Relaxed structures: amorphous Ge30Si10S37.2Se22.8

A learned potential made each cell by melting and quenching, and set its density. DFT then relaxed only the atoms.

A cell of the glass (Ge24S30Se18Si8), relaxed in r2SCAN-D3:
80
Lattice="13.0145 0 0 0 13.0145 0 0 0 13.0145" pbc="T T T"
Ge 7.394 3.202 0.135
Ge 10.712 5.159 0.061
Se 5.024 9.797 0.297
Ge 2.214 4.894 0.449
S 6.469 5.516 0.565
S 1.417 1.94 0.728
Si 0.489 12.979 0.713
S 3.171 6.938 0.808
S 7.742 12.124 0.953
S 10.04 6.894 1.238
Si 8.831 10.21 1.234
Se 9.632 3.446 1.4
S 10.911 10.174 1.561
Se 1.851 11.454 1.624
S 11.717 0.449 1.826
Se 6.487 2.543 2.43
Ge 5.386 4.576 2.414
Ge 6.019 10.931 2.375
Ge 3.033 1.59 2.465
S 3.081 4.114 2.476
S 7.738 9.415 2.842
Ge 9.954 5.403 2.969
Si 11.302 11.719 2.992
Se 12.289 4.937 3.141
Se 5.771 6.409 3.766
S 1.295 1.483 4.148
S 12.922 11.112 4.208
Ge 3.899 11.821 4.497
Ge 12.171 2.86 4.593
Ge 8.003 5.988 4.64
Se 9.776 12.195 4.62
S 10.688 7.643 4.98
Se 1.314 7.906 5.173
Se 4.683 9.47 5.398
Se 5.845 13.009 5.516
Se 4.27 3.403 5.568
Si 11.692 11.748 5.833
Ge 2.086 2.647 5.921
S 7.642 4.145 5.932
S 0.419 4.006 6.217
Ge 8.65 8.021 6.157
Ge 12.285 8.12 6.384
S 2.276 11.515 6.434
Ge 2.546 9.33 6.548
Ge 6.473 10.876 6.771
S 12.25 0.435 6.931
S 5.61 6.874 7.114
Ge 5.059 1.728 7.27
Se 11.709 10.157 7.486
Si 7.225 5.481 7.564
Se 2.53 1.489 7.979
S 8.927 6.597 8.047
S 12.344 6.735 8.145
Ge 0.957 12.429 8.206
Se 2.538 5.262 8.517
S 9.584 2.651 8.656
S 2.262 8.918 8.75
Se 5.003 11.246 8.782
Ge 4.737 6.028 8.948
Si 1.225 7.051 9.048
S 6.265 4.39 9.169
S 8.797 12.131 9.173
Si 8.799 1.113 9.936
Ge 6.706 12.108 10.076
Se 12.817 3.553 10.346
S 6.734 1.278 10.502
Si 10.54 3.233 10.479
Se 5.069 7.626 10.672
S 9.574 5.015 11.138
Se 0.691 7.315 11.29
Ge 2.232 1.249 11.401
S 10.087 1.457 11.609
S 0.385 12.621 11.656
S 3.662 4.178 11.858
Ge 0.027 5.161 12.115
S 4.017 12.979 12.078
Ge 6.84 10.846 12.21
S 8.534 9.379 12.304
Ge 2.748 11.041 12.274
Ge 4.637 6.111 12.377

A cell of the glass (Ge24S29Se18Si8), relaxed in r2SCAN-D3:
79
Lattice="12.9601 0 0 0 12.9601 0 0 0 12.9601" pbc="T T T"
Se 0.328 10.468 0.009
Ge 11.29 8.633 0.274
Se 9.608 10.78 0.393
Se 4.993 1.536 0.571
Ge 7.645 9.453 0.755
Ge 8.032 4.728 1.004
S 5.759 10.607 1.006
Ge 6.822 12.902 0.994
S 2.631 4.526 1.547
Se 12.154 3.062 1.608
Ge 0.531 5.192 1.714
S 8.536 2.592 1.945
Ge 4.576 8.929 2.286
S 9.703 5.643 2.39
S 8.118 8.404 2.629
Se 2.545 10.146 2.747
Ge 4.421 1.524 2.815
Si 10.13 3.651 2.759
S 2.262 1.061 3.118
S 12.891 6.698 3.164
S 9.63 12.794 3.437
Si 3.198 4.716 3.606
Se 5.19 3.618 3.742
S 5.251 12.69 3.894
Ge 3.065 12.085 3.991
Ge 6.473 9.142 4.097
S 3.44 6.724 4.218
Se 10.75 3.122 4.903
S 1.613 4.084 4.886
Ge 10.303 11.065 4.94
Ge 1.287 6.382 5.037
Si 9.655 1.108 5.075
S 10.142 7.479 5.22
Se 6.487 7.222 5.625
Se 7.939 10.395 5.85
Se 7.549 1.441 6.009
Se 2.177 11.668 6.072
Si 8.416 8.143 6.267
S 10.674 12.941 6.595
Ge 1.685 1.1 6.66
S 4.154 1.736 6.66
Ge 4.225 4.254 6.769
Ge 8.178 3.826 6.925
Si 10.935 7.469 7.218
S 12.41 8.978 7.356
Ge 0.881 7.115 7.603
S 11.954 5.716 7.766
Ge 8.751 0.449 8.074
S 6.202 4.595 8.25
S 9.065 7.809 8.257
Se 5.03 11.675 8.435
Si 4.004 0.789 8.582
Se 9.693 2.743 8.659
S 2.916 4.319 8.794
S 1.973 0.665 8.991
S 4.627 7.772 9.204
Se 11.891 12.225 9.716
Si 4.78 3.965 9.785
S 1.611 9.539 9.86
Se 5.261 1.798 10.173
Ge 3.024 6.382 10.352
Ge 12.559 10.177 10.592
Ge 8.411 2.738 10.848
Se 12.806 2.692 10.757
Se 11.07 8.408 10.794
Ge 5.111 11.217 10.757
Ge 9.07 11.665 10.905
Ge 5.218 8.766 11.045
S 4.716 5.076 11.527
S 6.843 12.43 11.563
S 9.608 0.905 11.816
Si 2.294 9.989 11.82
Ge 12.018 0.578 11.863
S 9.635 4.566 11.898
Se 7.275 7.946 11.9
S 3.286 11.863 11.919
Ge 11.76 4.04 12.294
S 3.472 8.349 12.545
S 12.938 5.931 12.643

A cell of the glass (Ge24S30Se18Si8), relaxed in r2SCAN-D3:
80
Lattice="13.0145 0 0 0 13.0145 0 0 0 13.0145" pbc="T T T"
Se 7.92 11.592 0.001
S 11.042 4.136 0.102
Ge 4.629 6.384 0.21
Se 7.001 7.116 0.373
Se 11.155 9.765 0.394
Ge 0.777 0.662 0.557
Se 3.839 0.296 0.926
S 4.529 3.749 0.87
Si 0.183 10.582 0.933
Ge 10.451 2.174 1.058
Se 1.559 8.85 1.448
Se 8.237 1.876 1.575
Ge 11.994 4.621 2.082
S 1.231 5.25 2.108
S 0.24 12.188 2.274
Se 4.116 6.926 2.569
Se 11.188 6.718 2.86
Ge 0.483 7.299 2.913
Ge 6.533 7.144 3.078
Se 11.498 2.583 3.155
Ge 4.884 3.854 3.222
S 1.86 2.254 3.459
S 5.37 1.699 3.797
Se 6.951 4.84 3.798
S 7.61 11.328 3.856
Ge 2.544 4.402 4.164
S 3.015 12.208 4.295
Si 3.409 1.263 4.463
S 10.827 9.794 4.454
S 1.266 7.715 4.909
Si 9.364 11.231 5.08
S 10.515 12.946 5.347
Ge 12.342 11.442 5.404
S 4.94 9.739 5.619
Si 6.674 11.015 5.747
S 12.329 4.57 5.981
Si 3.996 11.599 6.085
Ge 12.64 6.827 6.289
S 3.463 2.013 6.518
S 5.723 12.697 6.632
Ge 10.577 8.411 6.819
S 8.402 10.666 6.932
S 7.119 7.508 7.086
S 0 1.43 7.336
S 12.108 10.023 7.528
Ge 0.5 3.646 7.65
Ge 6.479 5.236 7.606
S 2.461 11.598 7.606
Ge 2.079 0.781 7.752
Ge 2.734 4.916 7.911
Se 1.205 6.965 8.238
Se 8.72 4.221 8.354
Se 5.694 2.436 8.764
Si 6.262 8.051 8.896
S 4.319 8.987 8.996
S 10.729 7.591 9.446
S 12.235 4.083 9.622
Ge 12.489 6.333 9.834
Si 7.62 3.048 9.901
S 5.989 6.215 9.93
Ge 12.118 9.637 9.908
S 2.24 1.303 9.952
S 7.307 9.468 10.145
S 10.504 11.33 10.12
Se 8.574 1.055 10.445
Ge 4.07 2.541 10.433
Se 3.001 4.719 10.44
S 4.76 12.089 10.488
Si 5.303 10.017 10.568
Ge 8.004 6.11 11.306
Ge 0.781 3.997 11.585
S 7.26 3.917 11.781
Se 0.36 6.468 11.96
Se 1.138 11.555 11.996
Ge 3.593 11.63 12.335
Ge 10.18 11.635 12.272
Ge 7.456 0.895 12.536
S 11.33 0.655 12.617
Ge 5.113 1.948 12.651
Se 4.599 9.539 12.722

A cell of the glass (Ge24S30Se19Si8), relaxed in r2SCAN-D3:
81
Lattice="13.0762 0 0 0 13.0762 0 0 0 13.0762" pbc="T T T"
Se 3.539 12.838 0.348
Ge 9.88 9.651 0.359
Ge 4.295 7.777 0.533
S 6.882 1.468 0.571
Ge 4.666 1.884 0.629
Ge 1.252 0.244 0.85
Ge 0.822 6.647 1.04
S 7.964 10.689 1.348
Ge 9.733 4.748 1.667
Se 10.257 0.634 1.798
Se 0.243 11.423 1.919
S 1.104 2.097 2.056
Se 2.614 5.286 2.166
Ge 5.869 4.981 2.438
Se 9.184 7.103 2.483
Si 8.923 12.018 2.635
Ge 6.935 1.797 2.791
S 3.169 8.8 2.843
S 11.745 4.858 2.933
Se 4.669 2.646 2.976
S 12.554 8.357 3.1
Si 11.699 12.52 3.119
Si 11.149 6.773 3.549
Se 7.924 3.828 3.568
Si 3.089 6.834 3.72
S 10.376 11.051 3.89
Ge 5.256 9.028 4.038
Se 3.018 12.52 3.969
Se 7.328 12.924 4.036
Ge 1.358 1.168 4.066
S 5.105 6.464 4.443
S 12.465 0.487 4.806
Ge 0.034 8.177 5.234
Se 1.962 2.913 5.496
Se 1.903 6.763 5.686
S 11.226 6.969 5.723
Ge 8.302 6.983 5.888
Ge 2.371 11.266 5.879
S 4.206 9.927 6.107
S 8.181 9.295 6.229
Se 0.215 10.266 6.271
S 5.214 0.838 6.476
Ge 3.175 1.526 6.965
S 10.247 2.044 7.012
S 2.138 12.682 7.616
Ge 4.205 8.138 7.858
S 7.474 6.587 8.01
Si 7.795 8.655 8.198
Se 7.645 12.779 8.166
Si 5.879 1.311 8.483
Si 8.761 1.607 8.472
S 7.17 3.013 8.619
Se 3.79 3.101 8.609
S 10.755 4.977 8.77
Ge 11.267 2.797 8.868
S 0.328 2.439 8.982
Se 5.96 9.82 9.024
S 2.53 8.955 9.272
S 12.525 11.576 9.398
S 9.467 8.921 9.53
Ge 10.163 11.542 9.498
Ge 0.992 0.433 9.99
Se 1.681 5.441 10.026
S 5.09 0.406 10.238
S 9.957 1.637 10.274
Si 2.729 7.357 10.641
Ge 3.271 1.786 10.681
Ge 10.642 5.53 10.921
Se 4.913 6.596 10.854
Ge 6.133 8.663 11.15
S 11.914 7.279 11.427
Se 8.416 5.888 11.612
Ge 8.559 8.302 11.612
Ge 12.47 11.118 11.733
S 10.125 11.485 11.885
Ge 0.293 5.535 11.989
S 11.745 3.951 12.056
Se 12.802 0.635 12.179
S 4.02 3.415 12.334
S 2.111 8.134 12.598
S 5.105 9.799 12.719

A cell of the glass (Ge24S30Se18Si8), relaxed in r2SCAN-D3:
80
Lattice="13.0145 0 0 0 13.0145 0 0 0 13.0145" pbc="T T T"
S 10.916 3.626 0.063
S 11.049 8.192 0.644
Si 12.732 9.547 0.724
Ge 9.391 11.361 0.888
S 11.892 11.525 0.873
S 8.834 5.787 1.501
S 9.663 0.597 1.728
Ge 3.209 4.065 1.657
Ge 6.724 6.761 1.749
Ge 5.757 0.559 1.793
Si 11.634 3.935 2.036
S 5.526 4.543 2.09
S 0.019 5.535 2.245
Se 3.479 1.506 2.251
Se 0.018 2.167 2.288
Ge 12.004 7.457 2.515
S 0.717 8.855 2.473
Ge 7.875 1.955 2.624
S 5.455 11.599 2.937
S 8.836 10.299 2.993
Se 10.202 3.886 3.792
Ge 10.38 0.092 3.936
Si 7.306 11.389 3.932
Se 2.605 4.439 4.205
S 10.587 7.578 4.246
Ge 11.759 2.102 4.369
Ge 5.103 4.793 4.401
Si 3.361 2.268 4.493
Se 8.01 0.479 4.746
Ge 6.209 7.27 4.972
S 12.8 11.033 4.975
Se 3.208 10.531 5.243
S 5.299 2.643 5.262
Se 1.963 0.854 5.481
Se 7.074 10.052 5.822
Se 1.105 7.567 5.933
Ge 10.702 11.405 5.873
Ge 11.807 7.301 6.086
Ge 1.139 9.932 6.297
Ge 0.111 2.33 6.452
Se 7.997 6.353 6.466
Ge 4.863 9.952 6.782
S 11.583 5.264 6.964
Se 4.588 7.517 7.079
Se 11.685 0.373 7.407
S 10.805 8.751 7.475
Se 8.568 3.06 8.265
S 2.135 4.817 8.255
Ge 6.623 6.933 8.259
Se 8.359 12.244 8.35
S 1.037 10.328 8.49
Ge 13 5.407 8.68
Se 4.642 11.204 8.749
Ge 9.776 1.038 8.792
S 2.367 1.268 8.983
Ge 12.306 9.044 9.09
S 7.324 8.695 9.423
S 6.055 5.111 9.465
Si 1.732 3.212 9.612
Se 12.521 3.498 9.985
Si 7.984 4.303 10.111
S 12.969 7.143 10.068
Ge 5.392 9.536 10.276
S 3.808 8.021 10.441
S 11.079 10.125 10.615
Se 9.513 5.876 10.7
Ge 9.021 11.723 10.656
S 5.51 1.039 10.763
Si 3.402 1.324 10.845
S 10.217 0.723 10.924
S 2.85 3.305 11.441
Ge 12.794 11.632 11.522
Ge 4.555 6.359 11.857
S 7.627 3.43 12.033
S 1.075 9.734 12.175
S 2.837 12.798 12.188
Se 5.958 10.497 12.385
Ge 5.077 12.696 12.522
S 6.469 7.268 12.558
Si 9.168 4.787 12.703

A cell of the glass (Ge24S30Se18Si8), relaxed in r2SCAN-D3:
80
Lattice="13.0145 0 0 0 13.0145 0 0 0 13.0145" pbc="T T T"
Se 9.819 3.706 0.007
S 6.482 11.829 0.077
S 6.997 8.271 0.213
S 9.564 10.374 0.49
Se 4.162 6.921 1.03
Ge 2.712 8.763 0.984
Se 0.493 5.696 1.162
Si 8.605 8.781 1.381
Si 9.019 5.025 1.639
Se 10.201 7.034 1.621
Se 3.974 10.641 1.71
Ge 10.116 2.124 1.906
S 6.962 5.16 1.948
S 7.66 1.501 2.299
S 1.136 8.844 2.592
S 0.56 2.727 2.711
S 0.755 12.44 2.792
Se 4.078 1.489 3.055
Ge 2.126 10.736 3.179
Ge 1.034 4.846 3.349
S 9.673 4.011 3.421
S 9.824 12.091 3.382
Se 7.862 8.989 3.633
Ge 1.777 1.193 3.705
Ge 7.281 3.576 3.704
Si 8.2 0.31 4.003
Se 3.174 5.299 4.193
Ge 9.925 7.28 4.238
S 11.299 9.183 4.323
Si 9.551 10.329 4.54
S 6.557 12.113 4.624
S 12.301 5.363 4.685
Ge 4.916 0.532 5.021
S 2.701 10.438 5.324
S 8.949 1.623 5.491
Se 1.496 1.099 6.054
S 1.211 7.842 6.143
Si 2.747 6.351 6.219
Ge 3.131 12.414 6.168
Si 0.036 6.125 6.564
Se 8.996 10.688 6.7
Se 5.522 2.148 6.754
S 4.605 7.123 6.756
Se 7.719 5.286 7.088
S 11.875 2.655 7.29
Ge 11.378 10.855 7.346
Ge 7.823 1.015 7.402
Se 1.632 4.822 7.531
S 11.258 6.456 7.626
Ge 11.524 0.462 7.967
Ge 5.348 5.413 8.237
S 3.87 11.994 8.198
Ge 8.308 3.381 8.41
Ge 8.161 7.459 8.574
Ge 4.557 1.043 8.748
Ge 10.739 3.374 9.034
S 0.48 12.989 9.092
S 2.976 2.451 9.366
Se 10.648 10.353 9.618
Ge 11.55 5.748 9.866
Se 6.031 7.122 9.957
S 10.526 1.226 10.098
S 1.419 10.014 10.219
S 7.255 3.501 10.312
Se 6.123 0.757 10.426
S 9.387 6.522 10.373
Si 12.545 0.667 10.826
S 1.987 6.462 11.034
Si 12.46 10.394 10.994
Ge 7.391 5.604 11.484
Ge 4.89 11.932 11.476
Ge 2.652 2.003 11.551
Se 0.331 2.556 11.789
Ge 1.439 8.486 11.857
Ge 7.734 10.227 11.926
S 12.279 8.725 12.328
S 12.359 12.15 12.268
S 3.034 0.054 12.435
Se 3.858 3.601 12.853
Ge 2.568 5.562 13.006
